Relaxed point defects in CdSc7In8Te16 (C2/m)

Each is one defect in a periodic cell, named by the atoms that it adds and removes. Nearby atoms may have rearranged, and its site needn't be the most stable one. Unless it was free, the lattice is the bulk crystal's, which may come from another functional.

One interstitial H atom (CdHIn8Sc7Te16), relaxed in r2SCAN+rVV10 with the lattice free:
33
Lattice="4.8718 0.0043 -7.6977 -7.2973 -8.4187 0.014 -14.5971 0.0022 0.0175" pbc="T T T"
Sc -13.393 -6.314 -7.653
Sc -6.466 -6.321 -7.668
Sc 1.221 -2.152 -7.691
Sc -6.047 -2.086 -7.677
Sc -9.554 -8.13 -7.642
Sc -9.544 -4.533 -7.637
H -8.519 -6.323 -7.21
Te -3.816 -6.249 -6.108
Te -10.918 -2.272 -6.066
Te -3.555 -2.01 -6.113
Te -0.052 -4.228 -6.008
Te -7.274 -0.01 -6.004
Te -11.058 -6.329 -5.88
Te -7.221 -4.11 -5.913
Te 0.077 -0.115 -5.933
In -15.982 -6.347 -3.974
In -12.186 -4.064 -3.881
In -4.884 -0.147 -3.905
In -8.514 -6.343 -3.763
In -4.755 -4.182 -3.82
In -8.577 -2.092 -3.803
In -12.062 -0.042 -3.82
In -1.253 -2.112 -3.727
Te -13.415 -6.328 -2.1
Te -6.028 -6.242 -1.716
Te -2.602 -0.001 -1.665
Te -16.961 -8.377 -1.568
Te -16.958 -4.265 -1.569
Te -9.815 -4.242 -1.647
Te -13.354 -2.218 -1.619
Te -6.116 -2.049 -1.61
Cd -7.363 -8.401 -0.02
Sc -7.336 -4.212 -0.03
